Relaxed structures: amorphous Si61Al24Li15 oxide

A learned potential made each cell by melting and quenching, and DFT then relaxed it at 0 K.

A cell of the glass, with its volume free (Al9Li5O62Si23), relaxed in r2SCAN+rVV10:
99
Lattice="11.1321 0 0 0 11.1321 0 0 0 11.1321" pbc="T T T"
Li 6.261 3.304 0.011
O 9.389 8.662 0.119
O 1.566 3.516 0.217
Si 10.269 10.027 0.244
O 9.216 0.148 0.26
O 2.284 0.475 0.385
Si 9.014 4.062 0.514
O 5.337 8.953 0.496
Al 7.853 6.307 0.565
Si 5.154 10.555 0.642
O 6.618 0.122 0.745
O 4.667 4.041 0.781
O 8.916 2.705 1.328
O 4.477 6.669 1.285
O 9.281 5.464 1.464
O 11.103 9.975 1.571
Si 5.532 7.83 1.682
O 7.008 7.181 1.754
O 4.296 0.04 1.865
Si 2.768 0.653 1.939
Si 4.322 5.173 1.949
Al 1.712 3.626 2.062
O 2.663 2.2 2.3
O 2.775 4.949 2.316
O 0.071 3.866 2.635
Al 9.874 2.589 2.8
O 10.7 1.124 2.944
Si 0.253 10.811 2.921
O 1.875 10.876 2.935
O 5.305 8.636 3.043
O 5.396 5.142 3.178
Al 9.942 5.085 3.156
O 8.967 3.742 3.788
O 7.992 9.467 4.069
O 10.695 9.951 4.077
O 10.287 6.352 4.219
Li 7.196 3.595 4.34
Al 6.424 8.84 4.31
Al 5.255 5.766 4.805
O 2.095 1.608 4.936
Si 9.335 9.752 4.91
O 3.583 5.665 5.192
O 1.088 7.846 5.243
O 5.812 7.421 5.371
Si 10.725 7.225 5.487
O 5.914 2.015 5.563
O 5.701 9.83 5.633
O 6.195 4.591 5.735
O 9.099 0.006 5.769
O 9.653 8.435 5.787
Si 1.155 2.483 5.936
O 1.463 4.071 5.905
O 1.764 10.357 5.918
O 10.675 2.23 5.954
Al 5.614 0.398 6.214
Si 2.498 0.606 6.234
Si 2.915 4.803 6.329
O 3.458 8.423 6.271
Si 1.868 8.782 6.325
Si 5.562 3.315 6.51
Si 5.038 8.479 6.472
O 3.986 0.416 6.689
Si 9.82 1.055 6.76
O 3.976 3.625 6.789
O 10.728 6.425 6.909
Li 11.025 4.642 7.146
O 1.722 1.694 7.25
O 2.464 5.778 7.531
O 8.7 1.918 7.559
O 6.543 0.366 7.695
O 1.139 8.648 7.735
O 10.742 0.221 7.787
O 6.313 3.015 7.957
O 5.533 8.421 7.965
Si 7.246 1.706 8.246
Al 11.043 7.559 8.294
O 9.478 8.216 8.673
O 0.989 4.089 8.842
Li 5.835 10.077 8.811
O 2.17 0.052 9.017
Si 1.871 5.532 9.025
Si 0.551 0.28 9.106
Li 5.72 7.322 9.428
O 0.779 6.597 9.476
O 0.251 1.723 9.822
O 7.625 9.924 9.786
O 7.446 1.511 9.865
O 3.142 5.22 9.944
Si 8.5 8.483 9.877
O 3.601 2.223 9.966
Si 3.139 0.695 10.146
O 0.033 10.214 10.059
Si 0.444 3.276 10.151
O 7.518 7.235 10.214
O 4.528 10.938 10.291
O 10.168 3.964 10.526
Si 7.762 0.153 10.736
Al 3.344 3.727 10.78
O 7.601 4.629 11.067

A cell of the glass, with its volume free (Al9Li7O63Si23), relaxed in r2SCAN+rVV10:
102
Lattice="10.9504 0 0 0 10.9504 0 0 0 10.9504" pbc="T T T"
Si 0.519 0.991 0.016
O 8.236 6.019 0.034
O 10.857 5.571 0.254
O 5.714 0.639 0.5
O 3.308 7.638 0.471
Si 9.144 2.663 0.565
O 2.602 5.09 0.629
O 7.852 10.066 0.57
O 10.684 2.255 0.67
Al 9.638 9.384 0.762
O 1.725 0.357 0.941
Li 3.527 1.945 1.091
O 6.416 4.429 1.113
Si 7.162 0.444 1.182
O 8.129 1.675 1.339
O 9.014 3.997 1.428
Si 7.869 5.12 1.381
O 5.431 8.859 1.446
Al 1.104 5.116 1.498
Si 3.971 8.309 1.771
O 0.339 9.069 1.932
O 8.7 8.511 2.143
Al 7.025 9.1 2.054
Si 1.515 10.214 2.116
O 2.966 9.502 2.328
O 1.345 3.736 2.603
O 1.267 6.391 2.677
O 6.956 10.843 2.734
O 7.852 5.878 2.762
O 3.152 1.796 3.056
O 4.228 7.242 3.053
Al 0.444 7.771 3.21
O 0.838 0.115 3.327
Al 8.38 7.362 3.415
Si 2.227 2.936 3.642
Li 2.801 5.879 3.742
O 6.75 8.099 3.655
Li 4.082 0.523 3.983
O 9.95 7.213 4.123
Si 5.291 7.652 4.246
Al 7.43 0.343 4.407
O 1.396 8.395 4.542
O 0.939 2.193 4.84
O 2.95 3.815 4.815
Si 0.895 0.478 4.867
O 4.648 8.981 4.931
O 8.492 9.98 4.919
O 8.153 1.811 4.995
O 10.441 4.508 5.003
O 5.786 0.337 5.062
O 5.476 6.48 5.346
O 2.395 0.069 5.371
Al 10.129 6.126 5.514
O 3.016 6.685 5.817
O 10.795 10.721 5.835
Si 0.171 3.391 5.896
Si 1.713 7.67 5.925
Si 5.391 10.026 5.967
Si 9.302 10.119 6.317
O 8.704 6.424 6.448
Si 8.601 1.906 6.537
O 0.518 6.756 6.475
Al 2.954 3.768 6.594
Si 4.432 6.357 6.618
O 10.105 2.478 6.711
O 6.572 9.343 6.765
Si 2.646 10.335 6.826
O 1.254 4.009 6.912
O 2.156 8.803 7.028
O 4.234 10.433 7.041
O 4.247 4.84 7.143
O 8.657 0.4 7.181
O 9.471 8.802 7.257
O 7.671 2.859 7.469
O 3.237 2.497 7.834
Si 8.879 7.333 7.767
O 4.791 7.445 7.769
O 1.894 0.22 7.947
Al 6.124 8.567 8.247
Li 0.894 5.806 8.28
O 7.484 7.524 8.591
Li 3.098 8.037 8.631
Li 4.516 3.606 8.668
Si 2.616 1.379 8.833
O 9.823 6.407 8.806
Si 7.276 2.709 9.02
O 6.343 1.386 9.095
O 2.458 6.435 9.218
O 6.388 4.035 9.44
O 5.633 9.74 9.432
Li 6.831 6.063 9.584
O 3.802 0.666 9.683
O 1.382 1.758 9.808
Si 5.374 0.311 9.86
O 8.589 2.713 9.979
O 4.826 5.745 10.401
Si 9.782 6.509 10.478
Si 3.204 6.189 10.605
O 9.915 8.065 10.682
O 4.362 3.091 10.764
Si 5.394 4.255 10.826
O 10.39 10.77 10.866

A cell of the glass, with its volume free (Al9Li5O62Si23), relaxed in r2SCAN+rVV10:
99
Lattice="10.9217 0 0 0 10.9217 0 0 0 10.9217" pbc="T T T"
Si 0.725 5.597 0.133
O 8.969 2.805 0.298
Si 0.413 8.489 0.44
Al 8.448 9.535 0.684
O 3.972 5.546 0.815
O 9.82 8.488 0.951
O 0.596 0.495 1.143
Si 3.51 1.786 1.578
O 0.949 5.686 1.707
O 1.337 9.021 1.736
O 3.085 0.218 1.914
Si 9.02 3.154 1.881
O 7.716 10.361 1.995
O 2.318 2.689 2.19
Si 4.702 5.589 2.231
Si 1.576 10.601 2.172
O 5.261 7.138 2.333
O 4.904 2.104 2.354
O 7.584 2.512 2.363
O 5.944 4.572 2.399
O 9.09 4.671 2.48
O 10.285 2.436 2.574
Si 6.159 3.023 2.82
Al 1.958 5.682 3.11
Al 0.89 2.91 3.169
O 3.601 5.108 3.344
Li 0.667 8.373 3.565
Si 7.539 10.286 3.56
Al 10.041 5.347 3.749
O 10.071 7.13 3.716
Si 5.939 7.776 3.654
O 7.424 7.178 3.774
O 2.262 7.3 3.812
O 6.093 9.418 3.819
O 1.237 10.66 3.796
O 0.781 4.597 3.899
O 8.775 9.415 4.175
O 7.538 0.738 4.384
O 6.046 2.906 4.448
Si 8.776 7.826 4.4
Li 4.048 3.528 4.613
O 1.036 2.194 4.754
O 4.924 7.244 4.805
Li 4.602 10.554 4.752
Si 3.333 7.469 5.014
Si 1.613 0.743 5.15
O 3.206 0.789 5.3
Si 6.732 1.734 5.39
O 9.745 5.158 5.541
O 3.286 9.016 5.599
Li 0.077 3.641 5.717
O 8.729 7.532 5.989
O 5.658 0.767 6.073
O 2.84 6.485 6.213
O 7.619 2.598 6.427
O 4.015 3.064 6.36
O 0.302 7.221 6.442
Si 9.775 6.436 6.551
O 0.977 0.446 6.652
Al 4.157 1.308 6.842
O 10.16 2.686 7.122
Si 1.664 6.951 7.243
Si 3.511 9.161 7.244
O 5.62 5.428 7.301
O 4.701 8.103 7.548
Al 4.79 3.883 7.633
Si 8.645 2.66 7.69
O 3.624 10.666 7.725
Al 0.568 1.787 7.786
Si 5.676 6.891 7.924
O 2.155 8.404 7.876
O 1.744 3.046 8.091
O 9.58 6.171 8.118
O 1.425 5.706 8.212
O 7.13 7.573 8.203
Li 1.186 10.099 8.333
O 4.949 2.22 8.458
O 8.385 3.998 8.607
O 8.429 1.426 8.659
Si 2.09 4.375 8.873
O 3.709 4.679 8.859
O 0.375 1.046 9.34
Si 9.056 5.258 9.356
O 5.49 6.686 9.66
Si 7.088 7.358 9.833
Si 5.277 2.23 10.089
O 7.961 6.079 10.231
O 0.533 9.637 10.191
O 5.73 3.784 10.305
Al 4.722 5.164 10.27
Al 8.156 1.52 10.366
O 1.756 4.502 10.442
O 10.255 5.084 10.415
Si 10.856 0.202 10.602
O 6.451 1.267 10.582
O 0.952 7.166 10.621
O 7.262 8.644 10.708
O 9.216 0.051 10.782
O 3.86 1.953 10.915

A cell of the glass, with its volume free (Al10Li6O64Si23), relaxed in r2SCAN+rVV10:
103
Lattice="11.0421 0 0 0 11.0421 0 0 0 11.0421" pbc="T T T"
O 4.975 3.555 0.132
O 3.486 5.884 0.065
O 9.273 1.94 0.269
Li 0.206 2.107 0.34
O 7.263 4.617 0.429
O 5.979 9.69 0.365
O 2.161 8.866 0.474
O 10.593 4.938 0.64
O 2.485 3.553 0.912
O 1.222 0.49 1.016
O 6.557 7.14 0.993
Si 6.182 3.653 1.184
O 8.294 10.833 1.392
Si 8.385 1.445 1.499
O 6.938 2.25 1.491
Si 5.872 8.543 1.477
O 4.354 8.33 1.901
Si 2.817 8.749 1.977
O 9.021 8.252 2.18
Si 10.492 4.866 2.273
O 5.748 4.474 2.505
Si 8.228 9.613 2.52
Si 1.626 0.425 2.609
Al 2.22 3.395 2.638
O 6.693 9.132 2.736
O 0.501 3.825 2.816
O 8.952 5.029 2.8
O 10.856 6.436 2.806
O 2.153 7.539 2.809
O 2.548 10.129 2.774
O 9.075 1.738 2.971
O 2.358 1.739 3.093
Al 9.054 6.84 3.196
O 0.216 0.198 3.402
O 3.37 4.272 3.79
Si 1.004 7.029 3.776
O 8.817 10.31 3.847
Si 9.774 0.575 3.889
Si 4.987 4.574 3.913
Li 7.903 4.157 4.399
O 4.809 6.115 4.518
O 0.249 8.224 4.565
O 1.454 5.888 4.773
O 8.494 6.955 4.793
O 5.83 3.658 4.921
O 5.102 9.213 5.114
O 5.135 0.917 5.154
Al 3.079 5.621 5.278
O 9.783 1.028 5.433
Al 5.011 7.577 5.591
O 3.272 7.38 6.014
Si 5.073 10.578 5.963
Al 5.47 2.357 6.057
Si 10.957 8.363 6.133
O 8.227 4.647 6.288
O 9.932 9.559 6.332
Al 8.682 6.347 6.381
Si 10.017 0.095 6.726
O 3.608 4.82 6.678
O 10.46 6.897 6.786
O 7.134 2.199 6.898
O 3.672 10.59 6.916
O 1.229 8.671 7.024
O 6.286 10.593 7.036
O 5.723 7.168 7.091
O 0.463 0.403 7.32
O 4.31 2.521 7.359
Si 8.172 3.461 7.423
Si 2.53 7.75 7.398
O 9.686 2.919 7.517
O 1.59 3.416 7.461
Si 3.178 3.652 7.7
O 8.997 0.323 7.922
Al 7.304 0.641 7.854
O 8.179 7.069 7.856
O 1.966 6.443 8.127
Al 0.107 3.31 8.31
Al 0.27 6.454 8.316
Si 6.685 7.345 8.346
O 3.299 8.608 8.547
Si 3.491 10.241 8.46
O 7.535 3.817 8.834
Si 0.657 0.525 8.901
O 10.609 4.939 9.059
O 6.587 8.77 9.102
Li 5.71 4.194 9.208
O 3.379 3.948 9.306
O 2.179 10.916 9.268
O 0.462 2.017 9.465
O 6.308 6.241 9.543
O 4.647 10.639 9.463
O 7.102 0.317 9.598
O 0.092 7.139 9.949
Si 6.118 10.108 9.869
O 10.933 10.525 9.903
Li 9.063 0.227 10.098
Li 2.515 7.182 10.331
Li 8.347 3.287 10.372
Si 10.225 5.9 10.441
O 8.731 6.452 10.619
Si 3.476 4.326 10.918
Si 7.172 6.151 10.919
Al 1.32 10.244 10.909

A cell of the glass, with its volume free (Al8Li6O61Si23), relaxed in r2SCAN+rVV10:
98
Lattice="10.8136 0 0 0 10.8136 0 0 0 10.8136" pbc="T T T"
O 10.801 10.562 0.23
O 9.382 2.61 0.392
O 5.634 6.377 0.404
O 3.963 1.429 0.485
Al 10.735 3.752 0.537
O 1.471 3.137 0.785
Li 8.916 5.489 0.924
Si 9.508 9.943 0.93
O 6.869 1.907 1.047
O 2.371 8.982 1.371
Si 8.409 1.896 1.454
O 8.878 0.337 1.83
Li 0.985 7.664 1.792
O 9.976 8.6 1.818
O 7.91 6.735 1.927
Al 6.11 6.476 2.048
Si 3.885 0.996 2.094
O 10.231 4.446 2.095
O 4.584 10.401 2.217
O 3.538 6.916 2.277
O 5.765 4.828 2.539
Al 3.877 8.768 2.487
O 2.34 0.938 2.607
Si 8.87 7.765 2.718
O 5.676 8.118 2.746
O 4.636 2.269 2.771
O 8.649 2.622 2.966
Si 4.76 3.802 3.217
Si 10.06 3.405 3.292
O 3.219 4.416 3.283
Si 2.806 5.992 3.32
O 1.173 6.169 3.278
O 8.055 8.937 3.458
O 0.192 2.108 3.601
O 9.662 6.926 3.834
Si 1.469 1.171 3.922
Si 6.574 8.59 4.063
Li 8.761 1.052 4.191
O 3.579 8.889 4.242
Si 10.793 5.948 4.396
O 0.836 10.581 4.547
O 10.338 4.372 4.598
O 6.699 7.094 4.737
O 5.128 3.739 4.808
O 3.111 6.394 4.873
O 7.04 1.881 5.011
O 6.263 9.815 5.018
O 2.42 1.85 5.063
O 7.566 4.599 5.334
Li 3.367 4.257 5.39
Si 6.543 3.329 5.53
Si 3.251 7.928 5.457
Al 6.911 0.342 5.916
Si 7.323 6.137 5.9
O 0.338 6.345 5.916
Si 1.047 9.899 6.013
O 1.886 8.55 6.099
O 8.701 0.299 6.206
O 8.603 6.816 6.539
O 10.399 9.236 6.623
Si 2.359 1.739 6.709
O 4.213 7.654 6.735
Li 0.301 4.515 6.798
O 1.638 0.279 6.94
O 3.638 4.978 7.049
O 6.163 5.942 6.99
Al 10.165 7.371 6.975
O 6.127 3.203 7.083
O 1.605 3.104 7.155
O 3.828 1.843 7.337
O 6.063 0.582 7.376
Si 4.635 6.206 7.355
Si 9.321 10.307 7.45
Si 5.395 1.954 7.83
Al 2.524 4.257 8.205
O 8.117 9.556 8.189
O 10.325 0.139 8.526
O 1.224 5.358 8.476
O 10.412 7.319 8.674
O 4.604 6.211 8.971
O 5.576 2.359 9.371
O 6.447 8.078 9.405
O 1.714 9.499 9.507
Si 0.743 0 9.622
O 1.646 1.297 9.554
O 3.281 3.659 9.597
Si 0.458 6.281 9.557
Si 7.28 9.445 9.601
Li 4.996 4.317 9.857
Si 5.176 7.308 10.021
O 6.299 10.595 10.07
O 3.952 8.323 10.285
Al 2.573 2.394 10.535
O 10.374 5.279 10.479
O 1.461 7.134 10.58
Si 2.381 8.523 10.632
Al 5.741 1.269 10.707
O 8.44 9.292 10.737
